Relaxed crystal structures

AgAl3O5 (P-6m2), relaxed in r2SCAN:
{"group": "P-6m2", "cell": {"a": 2.953, "c": 11.578}, "sites": [["Ag", "1a", 0, 0, 0], ["Al", "1b", 0, 0, 0.5], ["Al", "2h", "1/3", "2/3", 0.2486], ["O", "1d", "1/3", "2/3", 0.5], ["O", "2g", 0, 0, 0.3314], ["O", "2i", "2/3", "1/3", 0.1664]]}

AgAl3O5 (P-6m2), relaxed in r2SCAN:
{"group": "P-6m2", "cell": {"a": 2.96, "c": 11.896}, "sites": [["Ag", "1e", "2/3", "1/3", 0], ["Al", "1b", 0, 0, 0.5], ["Al", "2h", "1/3", "2/3", 0.2554], ["O", "1d", "1/3", "2/3", 0.5], ["O", "2g", 0, 0, 0.336], ["O", "2i", "2/3", "1/3", 0.1773]]}

AgAl3O5 (P-3m1), relaxed in r2SCAN:
{"group": "P-3m1", "cell": {"a": 5.673, "c": 25.784}, "sites": [["Al", "2d", "1/3", "2/3", 0.0226], ["O", "6i", 0.1693, 0.8307, 0.0483], ["O", "2d", "2/3", "1/3", 0.0484], ["Al", "6i", 0.8419, 0.1581, 0.0837], ["O", "6i", 0.5125, 0.4875, 0.1315], ["O", "2c", 0, 0, 0.121], ["Al", "2d", "1/3", "2/3", 0.1503], ["Al", "2d", "2/3", "1/3", 0.1743], ["O", "2d", "1/3", "2/3", 0.2214], ["O", "6i", 0.8208, 0.1792, 0.2233], ["Al", "2c", 0, 0, 0.2534], ["Al", "6i", 0.5, 0.5, 0.2638], ["O", "6i", 0.165, 0.835, 0.2972], ["O", "2d", "2/3", "1/3", 0.3024], ["Ag", "6i", 0.1661, 0.8339, 0.3799], ["Ag", "2d", "2/3", "1/3", 0.3827], ["O", "6i", 0.1665, 0.8335, 0.4623], ["O", "2d", "2/3", "1/3", 0.4632], ["Al", "1b", 0, 0, 0.5], ["Al", "3f", 0.5, 0, 0.5]]}

AgAl3O5 (Cm), relaxed in r2SCAN:
{"group": "Cm", "cell": {"a": 4.955, "b": 8.58, "c": 12.89, "beta": 97.35}, "sites": [["Ag", "2a", 0, 0, 0], ["Ag", "4b", 0.0038, 0.3325, 0.0036], ["O", "2a", 0.0568, 0, 0.162], ["O", "4b", 0.0594, 0.3334, 0.1712], ["Al", "2a", 0.4184, 0, 0.2425], ["Al", "4b", 0.9156, 0.1676, 0.2425], ["O", "2a", 0.8034, 0, 0.321], ["O", "4b", 0.2624, 0.153, 0.321], ["Al", "2a", 0.1434, 0, 0.4233], ["O", "2a", 0.4934, 0, 0.5007], ["O", "4b", 0.0071, 0.1621, 0.5007], ["Al", "4b", 0.1826, 0.3333, 0.5409], ["O", "4b", 0.2294, 0.3332, 0.6815], ["O", "2a", 0.2339, 0, 0.6942], ["Al", "2a", 0.5809, 0, 0.7628], ["Al", "4b", 0.0946, 0.1626, 0.7628], ["O", "2a", 0.9369, 0, 0.8366], ["O", "4b", 0.4536, 0.1721, 0.8375]]}

AgAl3O5 (P-62m), relaxed in r2SCAN:
{"group": "P-62m", "cell": {"a": 4.944, "c": 17.356}, "sites": [["Ag", "1a", 0, 0, 0], ["Ag", "2c", "1/3", "2/3", 0], ["Ag", "1b", 0, 0, 0.5], ["O", "2e", 0, 0, 0.1183], ["O", "4h", "1/3", "2/3", 0.1242], ["Al", "6i", 0.3361, 0, 0.1772], ["O", "6i", 0.6932, 0, 0.2349], ["Al", "2e", 0, 0, 0.3096], ["O", "6i", 0.3195, 0, 0.3691], ["Al", "4h", "1/3", "2/3", 0.4014], ["O", "2d", "1/3", "2/3", 0.5]]}

Ag3Al7O12 (P-31m), relaxed in r2SCAN:
{"group": "P-31m", "cell": {"a": 4.92, "c": 10.627}, "sites": [["Ag", "1a", 0, 0, 0], ["Ag", "2c", "1/3", "2/3", 0], ["O", "2e", 0, 0, 0.1932], ["O", "4h", "1/3", "2/3", 0.2028], ["Al", "6k", 0.3373, 0, 0.2898], ["O", "6k", 0.6933, 0, 0.3843], ["Al", "1b", 0, 0, 0.5]]}

AgAl3O5 (C2/m), relaxed in r2SCAN:
{"group": "C2/m", "cell": {"a": 5.018, "b": 8.683, "c": 26.357, "beta": 97.56}, "sites": [["Al", "2a", 0, 0, 0], ["O", "4i", 0.3556, 0, 0.0424], ["O", "8j", 0.8662, 0.1631, 0.0424], ["Al", "8j", 0.0438, 0.3333, 0.0631], ["O", "8j", 0.0912, 0.3334, 0.1317], ["O", "4i", 0.0957, 0, 0.1382], ["Al", "4i", 0.4426, 0, 0.1713], ["Al", "8j", 0.9566, 0.1619, 0.1713], ["O", "4i", 0.799, 0, 0.2074], ["O", "8j", 0.3157, 0.1723, 0.2072], ["Ag", "4i", 0.8657, 0, 0.2884], ["Ag", "8j", 0.3665, 0.1669, 0.2879], ["O", "4i", 0.8947, 0, 0.3693], ["O", "8j", 0.4348, 0.1794, 0.3683], ["Al", "8j", 0.2712, 0.3322, 0.3925], ["O", "8j", 0.3121, 0.3276, 0.461], ["O", "4i", 0.2984, 0, 0.467], ["Al", "2c", 0, 0, 0.5], ["Al", "4h", 0, 0.3427, 0.5]]}

Ag3Al11O18 (C2/m), relaxed in r2SCAN:
{"group": "C2/m", "cell": {"a": 4.958, "b": 8.587, "c": 15.478, "beta": 102.32}, "sites": [["Al", "2a", 0, 0, 0], ["O", "4i", 0.3738, 0, 0.0737], ["O", "8j", 0.8867, 0.1624, 0.0737], ["Al", "8j", 0.0734, 0.3333, 0.1102], ["O", "8j", 0.1524, 0.3333, 0.2288], ["O", "4i", 0.1594, 0, 0.2395], ["Al", "4i", 0.5226, 0, 0.2976], ["Al", "8j", 0.036, 0.1622, 0.2976], ["O", "4i", 0.8953, 0, 0.3603], ["O", "8j", 0.4124, 0.1721, 0.3603], ["Ag", "2c", 0, 0, 0.5], ["Ag", "4h", 0, 0.3316, 0.5]]}

AgAl3O5 (P21/m), relaxed in r2SCAN:
{"group": "P2_1/m", "cell": {"a": 4.896, "b": 5.68, "c": 25.759, "beta": 90.19}, "sites": [["Al", "2e", 0.178, 0.25, 0.0233], ["O", "2e", 0.8451, 0.25, 0.0508], ["O", "2e", 0.8459, 0.75, 0.0465], ["O", "4f", 0.3391, 0.5046, 0.0482], ["Al", "2e", 0.1855, 0.75, 0.0838], ["Al", "4f", 0.6636, 0.4868, 0.0846], ["O", "2e", 0.5103, 0.25, 0.1272], ["O", "2e", 0.5347, 0.75, 0.1244], ["O", "4f", 0.9948, 0.5225, 0.1314], ["Al", "2e", 0.1705, 0.25, 0.1491], ["Al", "2e", 0.8224, 0.75, 0.1732], ["O", "2e", 0.1661, 0.25, 0.22], ["O", "2e", 0.1353, 0.75, 0.2242], ["O", "4f", 0.6723, 0.5205, 0.2226], ["Al", "2e", 0.5032, 0.25, 0.2555], ["Al", "2e", 0.4874, 0.75, 0.2622], ["Al", "4f", -0.0045, 0.5015, 0.2631], ["O", "2e", 0.8284, 0.25, 0.2964], ["O", "2e", 0.8263, 0.75, 0.3023], ["O", "4f", 0.3314, 0.4947, 0.2972], ["Ag", "2e", 0.8299, 0.25, 0.3795], ["Ag", "2e", 0.8306, 0.75, 0.3825], ["Ag", "4f", 0.3314, 0.4992, 0.3798], ["O", "2e", 0.8325, 0.25, 0.4621], ["O", "2e", 0.8326, 0.75, 0.4632], ["O", "4f", 0.3328, 0.5008, 0.4623], ["Al", "2e", 0.5007, 0.25, 0.4996], ["Al", "2c", 0, 0, 0.5]]}

AgAl3O5 (P21/c), relaxed in r2SCAN:
{"group": "P2_1/a", "cell": {"a": 4.95, "b": 11.337, "c": 12.954, "beta": 97.26}, "sites": [["O", "4e", 0.2141, 0.0579, 0.0022], ["O", "4e", 0.7458, 0.1893, -0.0049], ["Al", "4e", 0.1172, 0.9321, 0.0808], ["Al", "4e", 0.4219, 0.1781, 0.0352], ["O", "4e", 0.4796, 0.1871, 0.1765], ["O", "4e", 0.4487, 0.9359, 0.1848], ["O", "4e", 0.988, 0.0528, 0.1858], ["O", "4e", 0.9897, 0.8216, 0.186], ["Al", "4e", 0.3337, 0.0609, 0.2646], ["Al", "4e", 0.3409, 0.3153, 0.2528], ["Al", "4e", 0.3314, 0.5628, 0.2618], ["Al", "4e", 0.3371, 0.8106, 0.2638], ["O", "4e", 0.1954, 0.9374, 0.344], ["O", "4e", 0.1958, 0.1907, 0.3294], ["O", "4e", 0.1916, 0.4358, 0.3314], ["O", "4e", 0.1928, 0.6868, 0.3359], ["Ag", "4e", 0.2512, 0.9372, 0.5053], ["Ag", "4e", 0.2491, 0.1879, 0.4964]]}

AgAl3O5 (C2/m), relaxed in r2SCAN:
{"group": "C2/m", "cell": {"a": 12.14, "b": 2.866, "c": 10.29, "beta": 95.6}, "sites": [["Al", "4i", 0.0722, 0, 0.1482], ["Al", "4i", 0.3248, 0, 0.1057], ["Al", "4i", 0.739, 0, 0.3751], ["O", "4i", 0.8071, 0, 0.2145], ["O", "4i", 0.487, 0, 0.1323], ["O", "4i", 0.1674, 0, 0.0278], ["O", "4i", 0.1397, 0, 0.3065], ["O", "4i", 0.3207, 0, 0.4535], ["Ag", "4i", 0.48, 0, 0.3741]]}

AgAl3O5 (P-1), relaxed in r2SCAN:
{"group": "P-1", "cell": {"a": 6.203, "b": 2.882, "c": 41.154, "alpha": 89.34, "beta": 92.37, "gamma": 77.88}, "sites": [["Al", "2i", 0.0313, 0.9872, 0.104], ["Al", "2i", 0.559, 0.7151, 0.09], ["Al", "2i", 0.7849, 0.0994, 0.0274], ["Al", "2i", 0.2579, 0.3712, 0.0417], ["Al", "2i", 0.5998, 0.1864, 0.1593], ["Al", "2i", 0.076, 0.4568, 0.173], ["Al", "2i", 0.8522, 0.0702, 0.2349], ["Al", "2i", 0.3691, 0.8051, 0.2232], ["Al", "2i", 0.1779, 0.3919, 0.2893], ["Al", "2i", 0.2479, 0.8579, 0.3506], ["Al", "2i", 0.3483, 0.3155, 0.4105], ["Al", "2i", 0.4491, 0.772, 0.4702], ["O", "2i", 0.5193, 0.2287, 0.1178], ["O", "2i", 0.8702, 0.5623, 0.0974], ["O", "2i", 0.2444, 0.8719, 0.0749], ["O", "2i", 0.2981, 0.8574, 0.014], ["O", "2i", 0.9462, 0.5242, 0.0342], ["O", "2i", 0.5725, 0.2144, 0.0568], ["O", "2i", 0.1162, 0.9429, 0.1452], ["O", "2i", 0.7615, 0.6111, 0.1664], ["O", "2i", 0.39, 0.2996, 0.189], ["O", "2i", 0.3191, 0.3246, 0.2497], ["O", "2i", 0.6858, 0.6465, 0.2315], ["O", "2i", 0.0569, 0.9604, 0.2053], ["O", "2i", 0.9813, 0.9819, 0.2743], ["O", "2i", 0.3424, 0.8153, 0.3075], ["O", "2i", 0.0653, 0.4375, 0.3347], ["O", "2i", 0.4343, 0.279, 0.3665], ["O", "2i", 0.162, 0.896, 0.3953], ["O", "2i", 0.5335, 0.7358, 0.4259], ["O", "2i", 0.2634, 0.3523, 0.455], ["O", "2i", 0.6349, 0.1919, 0.4854], ["Ag", "2i", 0.666, 0.8956, 0.2958], ["Ag", "2i", 0.7551, 0.3593, 0.353], ["Ag", "2i", 0.8497, 0.817, 0.4115], ["Ag", "2i", 0.9497, 0.2724, 0.4705]]}

AgAl3O5 (P-1), relaxed in r2SCAN:
{"group": "P-1", "cell": {"a": 2.881, "b": 6.195, "c": 20.556, "alpha": 93.17, "beta": 90.51, "gamma": 102.31}, "sites": [["Ag", "2i", 0.1935, 0.362, 0.3278], ["Ag", "2i", 0.2699, 0.5457, 0.558], ["Al", "2i", 0.0185, 0.5453, 0.2068], ["Al", "2i", 0.1003, 0.7142, 0.944], ["Al", "2i", 0.2299, 0.9486, 0.4397], ["Al", "2i", 0.283, 0.0602, 0.1836], ["Al", "2i", 0.3037, 0.1255, 0.6835], ["Al", "2i", 0.3691, 0.2366, 0.9174], ["O", "2i", 0.106, 0.677, 0.2858], ["O", "2i", 0.1271, 0.747, 0.1474], ["O", "2i", 0.1446, 0.8006, 0.0269], ["O", "2i", 0.1899, 0.8631, 0.5281], ["O", "2i", 0.2119, 0.9216, 0.8848], ["O", "2i", 0.2362, 0.9871, 0.7631], ["O", "2i", 0.2743, 0.0411, 0.3531], ["O", "2i", 0.3502, 0.235, 0.5933], ["O", "2i", 0.4411, 0.3781, 0.2001], ["O", "2i", 0.4761, 0.4484, 0.0697]]}
